Relaxed surfaces of NiSeTe (Pmn21)

Miller indices refer to the conventional cell with roughly a = 3.8 Å, b = 5.1 Å, c = 6.2 Å. A slab's termination, or an adsorbate's site, needn't be the most stable one. Unless it was free, the lattice is the bulk crystal's, which may come from another functional.

A (001) slab (8 Ni, 8 Se and 8 Te atoms), relaxed in r2SCAN+D4 with the first 12 atoms held:
24
Lattice="5.1778 0 0 -0.0695 7.6987 0 0 0 25.153" pbc="T T F"
Se 4.938 0.029 10.246
Se 4.904 3.878 10.246
Ni 1.194 1.977 11.029
Ni 1.159 5.826 11.029
Te 2.83 0.05 11.791
Te 2.795 3.9 11.791
Se 0.222 1.896 13.362
Se 0.187 5.745 13.362
Ni 3.932 3.797 14.145
Ni 3.897 7.647 14.145
Te 2.33 1.874 14.907
Te 2.296 5.724 14.907
Se 5.076 1.953 7.15
Se 5.041 5.802 7.15
Ni 3.943 0.033 8.092
Ni 3.908 3.882 8.092
Te 2.283 1.949 8.493
Te 2.248 5.798 8.493
Se 4.823 3.804 16.574
Se 4.788 7.653 16.574
Ni 1.093 1.886 17.052
Ni 1.059 5.735 17.052
Te 2.334 3.815 18.117
Te 2.299 7.664 18.117

A (012) slab (16 Ni, 16 Se and 16 Te atoms, net moment 0.2 μB), relaxed in r2SCAN+D4 with the first 22 atoms held:
48
Lattice="7.699 0 0 0.0935 12.086 0 0 0 24.9396" pbc="T T F"
Te 2.09 10.504 11.038
Te 5.939 10.504 11.038
Se 0.062 7.478 11.051
Se 3.912 7.478 11.051
Ni 0.088 0.198 11.22
Ni 3.937 0.198 11.22
Se 2.002 1.844 11.298
Se 5.852 1.844 11.298
Te 3.871 4.875 11.287
Te 7.721 4.875 11.287
Ni 1.977 8.317 12.47
Ni 5.826 8.317 12.47
Te 2.043 2.854 13.708
Te 5.892 2.854 13.708
Se 0.109 11.914 13.721
Se 3.959 11.914 13.721
Ni 0.135 4.634 13.89
Ni 3.984 4.634 13.89
Se 2.049 6.28 13.967
Se 5.899 6.28 13.967
Te 3.918 9.311 13.957
Te 7.768 9.311 13.957
Se 1.997 9.039 8.147
Te 1.984 6.042 8.202
Te 5.833 6.109 8.166
Se 0.061 3.104 8.446
Se 3.833 3.103 8.447
Te 3.993 0.522 8.599
Te 7.634 0.523 8.597
Se 5.845 9.182 8.584
Ni 0.072 7.691 8.719
Ni 3.909 7.692 8.72
Ni 2.051 11.222 8.724
Ni 1.945 3.922 9.848
Ni 5.799 3.918 9.81
Ni 1.942 0.648 15.15
Ni 5.784 0.632 15.11
Ni 5.81 5.392 16.033
Se 0.083 4.18 16.346
Se 3.854 4.184 16.346
Ni 0.1 9.21 16.396
Ni 3.944 9.214 16.396
Te 2.02 7.565 16.546
Te 3.926 1.591 16.679
Te 7.667 1.59 16.67
Se 2.023 10.683 16.685
Se 5.869 10.693 16.659
Te 5.866 7.671 17.038

A (010) slab (8 Ni, 8 Se and 8 Te atoms), relaxed in r2SCAN+D4 with the first 12 atoms held:
24
Lattice="6.2323 0 0 0 7.699 0 0 0 23.4794" pbc="T T F"
Se 2.307 0.016 9.721
Se 2.307 3.865 9.721
Se 5.423 2.002 10.2
Se 5.423 5.852 10.2
Ni 3.09 1.93 11.172
Ni 3.09 5.78 11.172
Te 0.735 2.043 12.308
Te 0.735 5.892 12.308
Te 3.852 0.022 12.791
Te 3.852 3.871 12.791
Ni 6.206 0.135 13.927
Ni 6.206 3.984 13.927
Te 0.594 2.057 7.214
Te 0.594 5.907 7.214
Te 4.235 3.212 7.57
Te 4.235 7.062 7.57
Ni 0.072 0.105 8.886
Ni 0.072 3.954 8.886
Ni 2.996 1.952 14.211
Ni 2.996 5.802 14.211
Se 5.226 2.035 15.092
Se 5.226 5.885 15.092
Se 1.94 0.045 15.181
Se 1.94 3.895 15.181

A (110) slab (16 Ni, 16 Se and 16 Te atoms), relaxed in r2SCAN+D4:
48
Lattice="6.2323 0 0 0 12.8481 0 0 0 24.9104" pbc="T T F"
Te 3.882 0.009 7.095
Te 3.882 6.433 7.095
Se 5.36 3.294 7.246
Se 5.36 9.718 7.246
Ni 3.193 2.412 7.911
Ni 3.193 8.836 7.911
Ni 6.112 5.472 8.043
Ni 6.112 11.896 8.043
Te 0.762 1.547 8.321
Se 2.285 4.746 8.335
Te 0.762 7.971 8.321
Se 2.285 11.17 8.335
Te 3.873 2.277 10.302
Se 5.41 5.541 10.339
Te 3.873 8.701 10.302
Se 5.41 11.965 10.339
Ni 3.081 4.711 10.814
Ni 3.081 11.135 10.814
Ni 0.007 1.4 10.946
Ni 0.007 7.824 10.946
Se 2.302 0.589 11.522
Se 2.302 7.013 11.522
Te 0.738 3.833 11.553
Te 0.738 10.257 11.553
Se 5.418 1.375 13.389
Te 3.854 4.555 13.357
Se 5.418 7.799 13.389
Te 3.854 10.979 13.357
Ni 3.123 0.564 13.964
Ni 3.123 6.988 13.964
Ni 6.197 3.676 14.096
Ni 6.197 10.1 14.096
Se 2.294 2.847 14.571
Te 0.757 6.11 14.609
Se 2.294 9.271 14.571
Te 0.757 12.534 14.609
Te 3.878 0.417 16.59
Se 5.401 3.641 16.576
Te 3.878 6.841 16.59
Se 5.401 10.065 16.576
Ni 2.996 2.916 16.867
Ni 2.996 9.34 16.867
Ni 0.077 5.976 16.999
Ni 0.077 12.4 16.999
Se 2.244 5.094 17.664
Se 2.244 11.518 17.664
Te 0.766 1.955 17.816
Te 0.766 8.379 17.816
